Relaxed structures from a DFT study of these cases:
- a 2-atom Ti cluster on bare tetragonal W2N(001), of the β-Mo2N type
- a single Ti adatom on bare tetragonal W2N(001), of the β-Mo2N type
- a 3-atom Ti cluster on bare tetragonal W2N(001), of the β-Mo2N type
- a 4-atom Ti cluster on bare tetragonal W2N(001), of the β-Mo2N type
- a 5-atom Ti cluster on bare tetragonal W2N(001), of the β-Mo2N type
- a 6-atom Ti cluster on bare tetragonal W2N(001), of the β-Mo2N type

They can include metastable forms and reference structures, such as a clean host or a free molecule. Learned potentials proposed many of the starting structures, and made any amorphous part.

A slab (N32Ti4W64, net moment 0.7 μB), relaxed in r2SCAN+rVV10 with the first 48 atoms held:
100
Lattice="12.1025 0 0 0 12.1025 0 0 0 24.8" pbc="T T F"
W 3.026 0 2
W 9.077 0 2
W 0 3.026 2
W 6.051 3.026 2
W 3.026 6.051 2
W 9.077 6.051 2
W 0 9.077 2
W 6.051 9.077 2
N 4.538 1.513 2.143
N 10.59 1.513 2.143
N 1.513 4.538 2.143
N 7.564 4.538 2.143
N 4.538 7.564 2.143
N 10.59 7.564 2.143
N 1.513 10.59 2.143
N 7.564 10.59 2.143
W 0 0 2.286
W 6.051 0 2.286
W 3.026 3.026 2.286
W 9.077 3.026 2.286
W 0 6.051 2.286
W 6.051 6.051 2.286
W 3.026 9.077 2.286
W 9.077 9.077 2.286
W 1.513 1.513 3.96
W 7.564 1.513 3.96
W 4.538 4.538 3.96
W 10.59 4.538 3.96
W 1.513 7.564 3.96
W 7.564 7.564 3.96
W 4.538 10.59 3.96
W 10.59 10.59 3.96
N 3.026 0 4.103
N 9.077 0 4.103
N 0 3.026 4.103
N 6.051 3.026 4.103
N 3.026 6.051 4.103
N 9.077 6.051 4.103
N 0 9.077 4.103
N 6.051 9.077 4.103
W 4.538 1.513 4.246
W 10.59 1.513 4.246
W 1.513 4.538 4.246
W 7.564 4.538 4.246
W 4.538 7.564 4.246
W 10.59 7.564 4.246
W 1.513 10.59 4.246
W 7.564 10.59 4.246
W 9.042 3.06 5.906
W 0.035 12.068 5.905
W 6.056 0.01 6.141
N 1.498 1.504 6.088
N 7.575 1.52 6.089
W 3.017 3.019 6.14
N 4.531 4.539 6.061
N 10.581 4.523 6.088
W 12.096 6.043 6.14
W 6.02 6.08 6.094
N 1.513 7.557 6.061
N 7.564 7.569 6.062
W 3.054 9.046 6.094
W 9.086 9.082 6.141
N 4.543 10.589 6.062
N 10.597 10.601 6.089
W 3.067 0.052 6.339
W 6.009 2.973 6.336
W 0.108 3.134 6.342
W 3.05 6.076 6.345
W 9.129 6.093 6.338
W 12.05 9.034 6.336
W 6.028 9.053 6.343
W 8.972 11.997 6.339
N 9.041 3.059 7.93
N 0.033 12.067 7.93
W 4.538 1.513 8.013
W 10.591 1.515 7.985
W 7.533 4.568 7.991
W 4.539 7.565 7.987
W 10.59 7.563 8.013
W 1.542 10.559 7.992
W 1.489 4.515 8.085
W 4.591 4.535 8.06
W 7.567 7.521 8.059
W 1.51 7.616 8.06
W 4.495 10.592 8.06
W 7.594 10.62 8.084
W 7.52 1.401 8.166
W 1.565 1.626 8.168
W 10.703 4.59 8.168
W 10.478 10.545 8.166
N 6.022 6.083 8.344
N 3.057 9.048 8.345
N 3.112 3.072 8.376
N 0.047 6.137 8.376
N 9.037 8.992 8.378
N 5.967 12.063 8.377
Ti 9.408 0.331 9.946
Ti 11.764 2.687 9.949
Ti 9.024 3.121 9.878
Ti 0.095 12.05 9.877

A slab (N32Ti4W64), relaxed in RPBE with the first 48 atoms held:
100
Lattice="12.1025 0 0 0 12.1025 0 0 0 24.8" pbc="T T F"
W 3.026 0 2
W 9.077 0 2
W 0 3.026 2
W 6.051 3.026 2
W 3.026 6.051 2
W 9.077 6.051 2
W 0 9.077 2
W 6.051 9.077 2
N 4.538 1.513 2.143
N 10.59 1.513 2.143
N 1.513 4.538 2.143
N 7.564 4.538 2.143
N 4.538 7.564 2.143
N 10.59 7.564 2.143
N 1.513 10.59 2.143
N 7.564 10.59 2.143
W 0 0 2.286
W 6.051 0 2.286
W 3.026 3.026 2.286
W 9.077 3.026 2.286
W 0 6.051 2.286
W 6.051 6.051 2.286
W 3.026 9.077 2.286
W 9.077 9.077 2.286
W 1.513 1.513 3.96
W 7.564 1.513 3.96
W 4.538 4.538 3.96
W 10.59 4.538 3.96
W 1.513 7.564 3.96
W 7.564 7.564 3.96
W 4.538 10.59 3.96
W 10.59 10.59 3.96
N 3.026 0 4.103
N 9.077 0 4.103
N 0 3.026 4.103
N 6.051 3.026 4.103
N 3.026 6.051 4.103
N 9.077 6.051 4.103
N 0 9.077 4.103
N 6.051 9.077 4.103
W 4.538 1.513 4.246
W 10.59 1.513 4.246
W 1.513 4.538 4.246
W 7.564 4.538 4.246
W 4.538 7.564 4.246
W 10.59 7.564 4.246
W 1.513 10.59 4.246
W 7.564 10.59 4.246
W 9.043 3.059 5.992
W 0.034 12.069 5.991
N 1.505 1.506 6.149
N 7.572 1.52 6.149
N 4.536 4.534 6.12
N 10.583 4.53 6.149
N 1.508 7.561 6.12
N 7.569 7.567 6.12
N 4.541 10.595 6.12
N 10.597 10.598 6.149
W 6.062 0.007 6.225
W 3.015 3.019 6.225
W 12.096 6.041 6.225
W 6.038 6.064 6.169
W 3.038 9.064 6.169
W 9.084 9.088 6.225
W 3.059 0.045 6.413
W 6.018 2.981 6.413
W 0.09 3.116 6.388
W 3.042 6.068 6.405
W 9.122 6.084 6.413
W 12.058 9.044 6.413
W 6.034 9.06 6.405
W 8.987 12.012 6.388
N 9.042 3.06 8.046
N 0.034 12.068 8.046
W 4.538 1.513 8.118
W 10.59 1.513 8.119
W 7.528 4.574 8.097
W 4.539 7.564 8.088
W 10.59 7.564 8.118
W 1.548 10.554 8.098
W 1.484 4.509 8.166
W 4.568 4.554 8.153
W 7.55 7.534 8.153
W 1.528 7.594 8.153
W 4.509 10.575 8.153
W 7.593 10.619 8.166
W 7.543 1.397 8.271
W 1.533 1.628 8.271
W 10.705 4.559 8.271
W 10.474 10.569 8.271
N 3.1 3.07 8.511
N 0.045 6.125 8.511
N 6.019 6.084 8.499
N 3.058 9.045 8.499
N 9.032 9.003 8.511
N 5.977 12.058 8.511
Ti 8.975 3.127 10.025
Ti 0.101 12.001 10.024
Ti 9.507 0.43 10.182
Ti 11.673 2.596 10.182

A slab (N32Ti4W64, net moment 7.3 μB), relaxed in r2SCAN+rVV10 with the first 48 atoms held:
100
Lattice="12.1025 0 0 0 12.1025 0 0 0 24.8" pbc="T T F"
W 3.026 0 2
W 9.077 0 2
W 0 3.026 2
W 6.051 3.026 2
W 3.026 6.051 2
W 9.077 6.051 2
W 0 9.077 2
W 6.051 9.077 2
N 4.538 1.513 2.143
N 10.59 1.513 2.143
N 1.513 4.538 2.143
N 7.564 4.538 2.143
N 4.538 7.564 2.143
N 10.59 7.564 2.143
N 1.513 10.59 2.143
N 7.564 10.59 2.143
W 0 0 2.286
W 6.051 0 2.286
W 3.026 3.026 2.286
W 9.077 3.026 2.286
W 0 6.051 2.286
W 6.051 6.051 2.286
W 3.026 9.077 2.286
W 9.077 9.077 2.286
W 1.513 1.513 3.96
W 7.564 1.513 3.96
W 4.538 4.538 3.96
W 10.59 4.538 3.96
W 1.513 7.564 3.96
W 7.564 7.564 3.96
W 4.538 10.59 3.96
W 10.59 10.59 3.96
N 3.026 0 4.103
N 9.077 0 4.103
N 0 3.026 4.103
N 6.051 3.026 4.103
N 3.026 6.051 4.103
N 9.077 6.051 4.103
N 0 9.077 4.103
N 6.051 9.077 4.103
W 4.538 1.513 4.246
W 10.59 1.513 4.246
W 1.513 4.538 4.246
W 7.564 4.538 4.246
W 4.538 7.564 4.246
W 10.59 7.564 4.246
W 1.513 10.59 4.246
W 7.564 10.59 4.246
W 3.041 2.993 5.975
W 12.07 6.066 5.976
W 0.019 0.004 6.143
N 1.515 1.514 6.075
N 7.565 1.517 6.071
W 9.081 3.044 6.143
N 4.52 4.524 6.084
N 10.591 4.54 6.074
W 6.046 6.049 6.147
N 1.498 7.545 6.084
N 7.553 7.562 6.07
W 3.023 9.071 6.147
W 9.069 9.089 6.118
N 4.536 10.579 6.071
N 10.594 10.591 6.071
W 6.063 12.094 6.118
W 12.019 2.942 6.348
W 6.059 3.056 6.338
W 9.06 6.048 6.338
W 3.123 6.148 6.328
W 0.03 9.085 6.338
W 3.022 12.085 6.339
W 9.044 12.069 6.344
W 6.072 9.098 6.351
W 1.519 4.544 7.947
W 4.562 1.516 7.988
N 3.079 2.978 8.025
W 7.554 4.538 7.992
N 12.054 6.105 8.026
W 4.549 7.575 8.006
W 10.592 7.588 7.988
W 1.513 10.579 7.992
W 7.572 10.598 7.992
W 1.418 1.48 8.149
W 7.518 1.504 8.07
W 10.583 1.507 8.061
W 10.557 4.444 8.149
W 4.617 4.662 8.134
W 1.637 7.642 8.134
W 7.612 7.554 8.073
W 10.581 10.544 8.07
W 4.529 10.638 8.073
N 8.984 3.005 8.355
N 6.101 6.113 8.42
N 3.088 9.127 8.42
N 9.05 9.095 8.356
N 12.082 12.01 8.356
N 6.069 12.076 8.356
Ti 12.089 3.012 9.904
Ti 2.717 3.44 9.967
Ti 0.417 5.742 9.967
Ti 1.081 4.103 12.133

A slab (N32Ti4W64, net moment 3.8 μB), relaxed in RPBE with the first 48 atoms held:
100
Lattice="12.1025 0 0 0 12.1025 0 0 0 24.8" pbc="T T F"
W 3.026 0 2
W 9.077 0 2
W 0 3.026 2
W 6.051 3.026 2
W 3.026 6.051 2
W 9.077 6.051 2
W 0 9.077 2
W 6.051 9.077 2
N 4.538 1.513 2.143
N 10.59 1.513 2.143
N 1.513 4.538 2.143
N 7.564 4.538 2.143
N 4.538 7.564 2.143
N 10.59 7.564 2.143
N 1.513 10.59 2.143
N 7.564 10.59 2.143
W 0 0 2.286
W 6.051 0 2.286
W 3.026 3.026 2.286
W 9.077 3.026 2.286
W 0 6.051 2.286
W 6.051 6.051 2.286
W 3.026 9.077 2.286
W 9.077 9.077 2.286
W 1.513 1.513 3.96
W 7.564 1.513 3.96
W 4.538 4.538 3.96
W 10.59 4.538 3.96
W 1.513 7.564 3.96
W 7.564 7.564 3.96
W 4.538 10.59 3.96
W 10.59 10.59 3.96
N 3.026 0 4.103
N 9.077 0 4.103
N 0 3.026 4.103
N 6.051 3.026 4.103
N 3.026 6.051 4.103
N 9.077 6.051 4.103
N 0 9.077 4.103
N 6.051 9.077 4.103
W 4.538 1.513 4.246
W 10.59 1.513 4.246
W 1.513 4.538 4.246
W 7.564 4.538 4.246
W 4.538 7.564 4.246
W 10.59 7.564 4.246
W 1.513 10.59 4.246
W 7.564 10.59 4.246
N 1.516 1.511 6.13
N 7.564 1.518 6.131
W 3.036 3.001 6.086
N 4.529 4.532 6.137
N 10.588 4.541 6.13
W 12.078 6.062 6.084
N 1.506 7.555 6.137
N 7.558 7.563 6.131
N 4.538 10.584 6.131
N 10.595 10.589 6.131
W 0.016 0.001 6.217
W 9.078 3.042 6.217
W 6.05 6.045 6.219
W 3.02 9.075 6.219
W 9.074 9.08 6.194
W 6.054 12.099 6.194
W 6.057 3.05 6.411
W 12.027 2.95 6.401
W 9.065 6.046 6.415
W 3.109 6.134 6.39
W 0.024 9.083 6.411
W 6.063 9.089 6.419
W 3.021 12.09 6.416
W 9.056 12.081 6.409
W 4.562 1.509 8.093
W 1.511 4.537 8.055
W 7.555 4.54 8.104
W 4.543 7.568 8.108
W 10.586 7.587 8.094
W 1.514 10.581 8.105
W 7.572 10.598 8.093
W 1.408 1.505 8.246
W 7.527 1.496 8.166
W 10.594 1.517 8.167
N 3.08 2.978 8.181
W 10.581 4.433 8.246
W 4.6 4.642 8.222
N 12.057 6.105 8.178
W 1.617 7.627 8.222
W 7.598 7.556 8.168
W 4.53 10.624 8.168
W 10.573 10.552 8.166
N 8.994 3.005 8.479
N 6.087 6.101 8.547
N 3.076 9.113 8.548
N 9.046 9.094 8.503
N 12.082 12.02 8.478
N 6.069 12.071 8.503
Ti 12.067 2.99 10.162
Ti 2.663 3.457 10.158
Ti 0.425 5.692 10.157
Ti 1.087 4.12 12.361

A slab (N32Ti5W64), relaxed in PBEsol with the first 48 atoms held:
101
Lattice="12.1025 0 0 0 12.1025 0 0 0 24.8" pbc="T T F"
W 3.026 0 2
W 9.077 0 2
W 0 3.026 2
W 6.051 3.026 2
W 3.026 6.051 2
W 9.077 6.051 2
W 0 9.077 2
W 6.051 9.077 2
N 4.538 1.513 2.143
N 10.59 1.513 2.143
N 1.513 4.538 2.143
N 7.564 4.538 2.143
N 4.538 7.564 2.143
N 10.59 7.564 2.143
N 1.513 10.59 2.143
N 7.564 10.59 2.143
W 0 0 2.286
W 6.051 0 2.286
W 3.026 3.026 2.286
W 9.077 3.026 2.286
W 0 6.051 2.286
W 6.051 6.051 2.286
W 3.026 9.077 2.286
W 9.077 9.077 2.286
W 1.513 1.513 3.96
W 7.564 1.513 3.96
W 4.538 4.538 3.96
W 10.59 4.538 3.96
W 1.513 7.564 3.96
W 7.564 7.564 3.96
W 4.538 10.59 3.96
W 10.59 10.59 3.96
N 3.026 0 4.103
N 9.077 0 4.103
N 0 3.026 4.103
N 6.051 3.026 4.103
N 3.026 6.051 4.103
N 9.077 6.051 4.103
N 0 9.077 4.103
N 6.051 9.077 4.103
W 4.538 1.513 4.246
W 10.59 1.513 4.246
W 1.513 4.538 4.246
W 7.564 4.538 4.246
W 4.538 7.564 4.246
W 10.59 7.564 4.246
W 1.513 10.59 4.246
W 7.564 10.59 4.246
W 12.064 0.036 5.915
W 3.063 9.032 5.942
W 9.079 9.083 5.986
W 6.039 0.006 6.122
N 1.509 1.503 6.082
N 7.554 1.518 6.057
W 3.018 3.017 6.139
W 9.043 3.051 6.102
N 4.54 4.538 6.062
N 10.587 4.545 6.055
W 0.024 6.041 6.115
W 6.079 6.04 6.123
N 1.516 7.566 6.077
N 7.576 7.568 6.079
N 4.533 10.585 6.082
N 10.591 10.589 6.084
W 3.128 0.091 6.311
W 6.067 3.039 6.332
W 0.052 3.06 6.316
W 2.977 6.012 6.319
W 9.014 5.998 6.323
W 12.03 9.015 6.318
W 6.041 9.068 6.315
W 9.079 12.083 6.307
N 12.093 0.066 7.937
W 10.569 1.56 7.986
W 1.517 4.523 8.007
W 7.563 4.523 8.002
W 10.588 4.509 8.046
W 4.539 7.534 8.008
N 3.051 9.037 7.959
N 9.046 9.036 7.991
W 1.525 10.588 7.976
W 7.56 10.571 8.034
W 4.516 1.484 8.06
W 7.62 1.484 8.05
W 4.536 4.567 8.055
W 1.369 7.517 8.144
W 7.44 7.496 8.112
W 10.593 7.578 8.084
W 1.636 1.53 8.165
W 10.6 10.612 8.208
W 4.6 10.697 8.152
N 6.114 0.05 8.342
N 9.05 3.049 8.332
N 12.079 5.956 8.338
N 3.068 3.085 8.355
N 6.037 5.99 8.397
Ti 0.182 9.386 9.818
Ti 12.021 0.093 9.891
Ti 3.064 9.025 9.882
Ti 9.129 9.119 9.903
Ti 2.623 11.718 9.934

A slab (N32Ti5W64), relaxed in PBEsol with the first 48 atoms held:
101
Lattice="12.1025 0 0 0 12.1025 0 0 0 24.8" pbc="T T F"
W 3.026 0 2
W 9.077 0 2
W 0 3.026 2
W 6.051 3.026 2
W 3.026 6.051 2
W 9.077 6.051 2
W 0 9.077 2
W 6.051 9.077 2
N 4.538 1.513 2.143
N 10.59 1.513 2.143
N 1.513 4.538 2.143
N 7.564 4.538 2.143
N 4.538 7.564 2.143
N 10.59 7.564 2.143
N 1.513 10.59 2.143
N 7.564 10.59 2.143
W 0 0 2.286
W 6.051 0 2.286
W 3.026 3.026 2.286
W 9.077 3.026 2.286
W 0 6.051 2.286
W 6.051 6.051 2.286
W 3.026 9.077 2.286
W 9.077 9.077 2.286
W 1.513 1.513 3.96
W 7.564 1.513 3.96
W 4.538 4.538 3.96
W 10.59 4.538 3.96
W 1.513 7.564 3.96
W 7.564 7.564 3.96
W 4.538 10.59 3.96
W 10.59 10.59 3.96
N 3.026 0 4.103
N 9.077 0 4.103
N 0 3.026 4.103
N 6.051 3.026 4.103
N 3.026 6.051 4.103
N 9.077 6.051 4.103
N 0 9.077 4.103
N 6.051 9.077 4.103
W 4.538 1.513 4.246
W 10.59 1.513 4.246
W 1.513 4.538 4.246
W 7.564 4.538 4.246
W 4.538 7.564 4.246
W 10.59 7.564 4.246
W 1.513 10.59 4.246
W 7.564 10.59 4.246
W 12.059 0.042 5.931
W 3.063 9.035 5.902
N 1.513 1.506 6.076
N 7.569 1.508 6.056
W 3.045 3.023 6.115
W 9.059 3.051 6.1
N 4.536 4.537 6.054
N 10.59 4.547 6.051
W 6.081 5.989 6.094
W 12.101 6.058 6.099
N 1.525 7.567 6.085
N 7.562 7.563 6.055
W 9.08 9.093 6.144
N 4.533 10.582 6.078
N 10.594 10.596 6.08
W 6.05 12.091 6.143
W 3.121 0.099 6.295
W 0.035 3.034 6.308
W 6.079 3.027 6.323
W 9.055 6.032 6.31
W 12.004 8.989 6.304
W 6.115 9.153 6.308
W 9.047 12.055 6.325
W 2.991 6.017 6.354
N 12.053 0.022 7.947
N 3.085 9.099 7.919
W 7.59 1.527 8.048
W 10.569 1.54 7.98
W 7.589 4.539 7.987
W 10.564 4.473 8.044
W 4.57 7.542 8.039
W 7.554 7.567 8.046
W 1.526 10.59 7.98
W 7.556 10.585 8.013
W 4.51 1.485 8.059
W 1.514 4.541 8.058
W 4.541 4.588 8.098
W 10.6 7.581 8.054
W 1.607 1.511 8.154
N 12 5.989 8.247
W 1.389 7.535 8.183
W 10.574 10.466 8.155
W 4.578 10.73 8.152
N 3.068 3.028 8.284
N 9.052 3.025 8.344
N 6.133 6.013 8.277
N 6.137 0.05 8.362
N 9.007 9.054 8.363
Ti 2.991 6.093 9.628
Ti 12.02 0.069 9.88
Ti 3.197 9.026 9.858
Ti 0.43 9.424 9.925
Ti 2.601 11.717 9.961

A slab (N32Ti5W64), relaxed in PBEsol with the first 48 atoms held:
101
Lattice="12.1025 0 0 0 12.1025 0 0 0 24.8" pbc="T T F"
W 3.026 0 2
W 9.077 0 2
W 0 3.026 2
W 6.051 3.026 2
W 3.026 6.051 2
W 9.077 6.051 2
W 0 9.077 2
W 6.051 9.077 2
N 4.538 1.513 2.143
N 10.59 1.513 2.143
N 1.513 4.538 2.143
N 7.564 4.538 2.143
N 4.538 7.564 2.143
N 10.59 7.564 2.143
N 1.513 10.59 2.143
N 7.564 10.59 2.143
W 0 0 2.286
W 6.051 0 2.286
W 3.026 3.026 2.286
W 9.077 3.026 2.286
W 0 6.051 2.286
W 6.051 6.051 2.286
W 3.026 9.077 2.286
W 9.077 9.077 2.286
W 1.513 1.513 3.96
W 7.564 1.513 3.96
W 4.538 4.538 3.96
W 10.59 4.538 3.96
W 1.513 7.564 3.96
W 7.564 7.564 3.96
W 4.538 10.59 3.96
W 10.59 10.59 3.96
N 3.026 0 4.103
N 9.077 0 4.103
N 0 3.026 4.103
N 6.051 3.026 4.103
N 3.026 6.051 4.103
N 9.077 6.051 4.103
N 0 9.077 4.103
N 6.051 9.077 4.103
W 4.538 1.513 4.246
W 10.59 1.513 4.246
W 1.513 4.538 4.246
W 7.564 4.538 4.246
W 4.538 7.564 4.246
W 10.59 7.564 4.246
W 1.513 10.59 4.246
W 7.564 10.59 4.246
W 0.028 6.024 5.978
W 9.049 9.104 5.978
W 6.031 0.021 6.096
N 1.512 1.509 6.056
N 7.565 1.516 6.056
W 3.046 3.005 6.096
W 9.088 3.027 6.131
N 4.542 4.539 6.056
N 10.585 4.551 6.07
W 6.053 6.062 6.131
N 1.5 7.569 6.07
N 7.577 7.559 6.07
W 3.024 9.066 6.131
N 4.535 10.588 6.056
N 10.594 10.576 6.07
W 12.092 12.101 6.131
W 3.056 0.031 6.319
W 9.107 0.021 6.307
W 6.021 2.996 6.319
W 12.072 3.005 6.307
W 9.001 5.976 6.345
W 3.046 6.082 6.307
W 6.031 9.047 6.307
W 0.076 9.153 6.345
W 4.538 1.513 7.988
W 10.59 1.513 7.991
W 1.533 4.519 8.004
N 0.022 6.03 7.994
W 4.538 7.564 7.991
N 9.055 9.098 7.994
W 7.545 10.609 8.004
W 7.571 1.464 8.05
W 1.506 1.561 8.05
W 4.491 4.546 8.05
W 7.566 4.54 8.056
W 10.511 4.456 8.136
W 7.48 7.485 8.136
W 1.597 7.643 8.137
W 10.589 7.564 8.126
W 1.512 10.588 8.056
W 4.587 10.584 8.05
W 10.669 10.674 8.136
N 6.03 0.022 8.326
N 0.041 0.087 8.338
N 9.037 2.939 8.337
N 3.048 3.004 8.325
N 5.964 6.011 8.338
N 3.113 9.118 8.337
Ti 9.07 6.045 9.803
Ti 0.009 9.085 9.802
Ti 0.089 5.964 9.93
Ti 8.99 9.166 9.93
Ti 10.591 7.566 10.953

A slab (N32Ti5W64), relaxed in PBEsol with the first 48 atoms held:
101
Lattice="12.1025 0 0 0 12.1025 0 0 0 24.8" pbc="T T F"
W 3.026 0 2
W 9.077 0 2
W 0 3.026 2
W 6.051 3.026 2
W 3.026 6.051 2
W 9.077 6.051 2
W 0 9.077 2
W 6.051 9.077 2
N 4.538 1.513 2.143
N 10.59 1.513 2.143
N 1.513 4.538 2.143
N 7.564 4.538 2.143
N 4.538 7.564 2.143
N 10.59 7.564 2.143
N 1.513 10.59 2.143
N 7.564 10.59 2.143
W 0 0 2.286
W 6.051 0 2.286
W 3.026 3.026 2.286
W 9.077 3.026 2.286
W 0 6.051 2.286
W 6.051 6.051 2.286
W 3.026 9.077 2.286
W 9.077 9.077 2.286
W 1.513 1.513 3.96
W 7.564 1.513 3.96
W 4.538 4.538 3.96
W 10.59 4.538 3.96
W 1.513 7.564 3.96
W 7.564 7.564 3.96
W 4.538 10.59 3.96
W 10.59 10.59 3.96
N 3.026 0 4.103
N 9.077 0 4.103
N 0 3.026 4.103
N 6.051 3.026 4.103
N 3.026 6.051 4.103
N 9.077 6.051 4.103
N 0 9.077 4.103
N 6.051 9.077 4.103
W 4.538 1.513 4.246
W 10.59 1.513 4.246
W 1.513 4.538 4.246
W 7.564 4.538 4.246
W 4.538 7.564 4.246
W 10.59 7.564 4.246
W 1.513 10.59 4.246
W 7.564 10.59 4.246
W 12.068 0.031 5.908
W 3.058 9.037 5.933
W 9.081 9.083 5.981
W 6.038 0.007 6.123
N 1.508 1.501 6.085
N 7.553 1.519 6.057
W 3.02 3.013 6.142
W 9.049 3.045 6.101
N 4.54 4.539 6.06
N 10.589 4.544 6.055
W 0.02 6.047 6.116
W 6.075 6.048 6.119
N 1.518 7.566 6.08
N 7.578 7.571 6.079
N 4.533 10.583 6.084
N 10.591 10.59 6.089
W 3.132 0.093 6.31
W 6.064 3.036 6.332
W 0.055 3.059 6.32
W 2.977 6.01 6.324
W 9.015 5.997 6.324
W 12.031 9.014 6.318
W 6.04 9.066 6.32
W 9.081 12.083 6.312
N 12.093 0.062 7.928
N 3.051 9.039 7.949
W 7.621 1.483 8.048
W 10.57 1.559 7.983
W 1.516 4.523 8.007
W 7.564 4.523 7.996
W 10.587 4.51 8.044
W 4.54 7.534 8.008
N 9.05 9.042 7.982
W 1.527 10.585 7.967
W 7.561 10.562 8.037
W 4.517 1.484 8.055
W 4.538 4.565 8.052
W 1.367 7.514 8.141
W 7.444 7.491 8.111
W 10.59 7.582 8.086
W 1.639 1.526 8.165
W 10.608 10.608 8.213
W 4.602 10.7 8.15
N 6.114 0.051 8.346
N 9.05 3.049 8.331
N 12.08 5.955 8.342
N 3.07 3.084 8.363
N 6.039 5.989 8.397
Ti 0.212 9.41 9.835
Ti 12.035 0.091 9.884
Ti 3.07 9.035 9.873
Ti 9.117 9.098 9.9
Ti 2.568 11.668 9.977

A slab (N32Ti5W64), relaxed in PBEsol with the first 48 atoms held:
101
Lattice="12.1025 0 0 0 12.1025 0 0 0 24.8" pbc="T T F"
W 3.026 0 2
W 9.077 0 2
W 0 3.026 2
W 6.051 3.026 2
W 3.026 6.051 2
W 9.077 6.051 2
W 0 9.077 2
W 6.051 9.077 2
N 4.538 1.513 2.143
N 10.59 1.513 2.143
N 1.513 4.538 2.143
N 7.564 4.538 2.143
N 4.538 7.564 2.143
N 10.59 7.564 2.143
N 1.513 10.59 2.143
N 7.564 10.59 2.143
W 0 0 2.286
W 6.051 0 2.286
W 3.026 3.026 2.286
W 9.077 3.026 2.286
W 0 6.051 2.286
W 6.051 6.051 2.286
W 3.026 9.077 2.286
W 9.077 9.077 2.286
W 1.513 1.513 3.96
W 7.564 1.513 3.96
W 4.538 4.538 3.96
W 10.59 4.538 3.96
W 1.513 7.564 3.96
W 7.564 7.564 3.96
W 4.538 10.59 3.96
W 10.59 10.59 3.96
N 3.026 0 4.103
N 9.077 0 4.103
N 0 3.026 4.103
N 6.051 3.026 4.103
N 3.026 6.051 4.103
N 9.077 6.051 4.103
N 0 9.077 4.103
N 6.051 9.077 4.103
W 4.538 1.513 4.246
W 10.59 1.513 4.246
W 1.513 4.538 4.246
W 7.564 4.538 4.246
W 4.538 7.564 4.246
W 10.59 7.564 4.246
W 1.513 10.59 4.246
W 7.564 10.59 4.246
W 9.038 3.063 5.898
W 0.038 12.063 5.924
N 4.546 10.592 6.05
N 1.504 1.514 6.078
N 7.567 1.527 6.088
W 3.021 3.047 6.119
N 4.536 4.537 6.053
N 10.58 4.533 6.08
W 12.092 6.045 6.146
W 5.99 6.079 6.092
N 1.503 7.571 6.055
N 7.564 7.562 6.053
W 3.047 9.062 6.097
W 9.091 9.085 6.146
N 10.596 10.597 6.082
W 6.061 12.1 6.101
W 3.038 0.042 6.313
W 0.098 3.124 6.296
W 3.024 6.082 6.325
W 9.153 6.118 6.31
W 6.034 9.058 6.309
W 12.055 9.051 6.327
W 8.989 12.006 6.306
W 6.017 2.994 6.357
N 9.099 3.088 7.913
N 0.02 12.056 7.939
W 10.586 1.529 7.973
W 7.541 4.567 8.036
W 1.527 7.594 8.045
W 4.539 7.59 7.983
W 7.567 7.56 8.043
W 10.582 7.557 8.012
W 1.539 10.573 7.978
W 4.474 10.565 8.041
W 4.539 1.514 8.057
W 1.482 4.514 8.058
W 4.578 4.543 8.095
W 7.581 10.597 8.052
W 7.523 1.383 8.181
W 1.511 1.612 8.155
W 10.729 4.587 8.153
W 10.464 10.579 8.155
N 3.025 3.071 8.292
N 6.013 6.136 8.269
N 3.024 9.055 8.34
N 5.986 11.999 8.251
N 0.052 6.142 8.366
N 9.055 9.008 8.367
Ti 6.094 3.011 9.62
Ti 9.432 0.438 9.927
Ti 9.037 3.197 9.851
Ti 0.068 12.029 9.873
Ti 11.698 2.584 9.973

A slab (N32Ti5W64), relaxed in PBEsol with the first 48 atoms held:
101
Lattice="12.1025 0 0 0 12.1025 0 0 0 24.8" pbc="T T F"
W 3.026 0 2
W 9.077 0 2
W 0 3.026 2
W 6.051 3.026 2
W 3.026 6.051 2
W 9.077 6.051 2
W 0 9.077 2
W 6.051 9.077 2
N 4.538 1.513 2.143
N 10.59 1.513 2.143
N 1.513 4.538 2.143
N 7.564 4.538 2.143
N 4.538 7.564 2.143
N 10.59 7.564 2.143
N 1.513 10.59 2.143
N 7.564 10.59 2.143
W 0 0 2.286
W 6.051 0 2.286
W 3.026 3.026 2.286
W 9.077 3.026 2.286
W 0 6.051 2.286
W 6.051 6.051 2.286
W 3.026 9.077 2.286
W 9.077 9.077 2.286
W 1.513 1.513 3.96
W 7.564 1.513 3.96
W 4.538 4.538 3.96
W 10.59 4.538 3.96
W 1.513 7.564 3.96
W 7.564 7.564 3.96
W 4.538 10.59 3.96
W 10.59 10.59 3.96
N 3.026 0 4.103
N 9.077 0 4.103
N 0 3.026 4.103
N 6.051 3.026 4.103
N 3.026 6.051 4.103
N 9.077 6.051 4.103
N 0 9.077 4.103
N 6.051 9.077 4.103
W 4.538 1.513 4.246
W 10.59 1.513 4.246
W 1.513 4.538 4.246
W 7.564 4.538 4.246
W 4.538 7.564 4.246
W 10.59 7.564 4.246
W 1.513 10.59 4.246
W 7.564 10.59 4.246
W 3.001 3.051 5.97
W 6.076 12.078 5.97
W 0.003 0.009 6.132
N 1.526 1.509 6.071
N 7.551 1.516 6.071
W 9.074 3.017 6.132
N 4.542 4.525 6.071
N 10.587 4.537 6.054
W 6.042 6.048 6.132
W 12.085 6.069 6.088
N 1.514 7.567 6.054
N 7.563 7.561 6.054
W 3.035 9.08 6.132
W 9.094 9.059 6.087
N 4.535 10.603 6.071
N 10.593 10.591 6.054
W 9.097 0.031 6.31
W 12.082 2.995 6.311
W 6.131 3.106 6.344
W 3.056 6.071 6.311
W 9.105 6.08 6.319
W 12.074 9.049 6.319
W 6.02 9.057 6.31
W 2.946 12.023 6.344
W 10.59 1.513 7.99
N 3.005 3.047 7.985
W 10.635 4.532 8.047
W 1.494 4.557 8.001
W 1.518 7.519 8.047
W 4.538 7.564 7.99
W 7.558 7.61 8.047
W 10.59 7.564 7.981
W 7.583 10.572 8.001
W 10.544 10.596 8.047
N 6.072 12.082 7.985
W 1.429 1.431 8.137
W 4.538 1.513 8.113
W 7.648 1.594 8.137
W 7.557 4.532 8.059
W 4.62 4.622 8.137
W 4.457 10.506 8.137
W 1.52 10.597 8.059
N 9.165 3.065 8.34
N 6.091 6.139 8.34
N 12.081 6.073 8.318
N 2.986 8.989 8.34
N 9.099 9.056 8.317
N 12.015 12.063 8.34
Ti 3.028 0.002 9.815
Ti 6.049 3.024 9.815
Ti 2.938 3.114 9.922
Ti 6.139 12.015 9.922
Ti 4.539 1.513 10.936
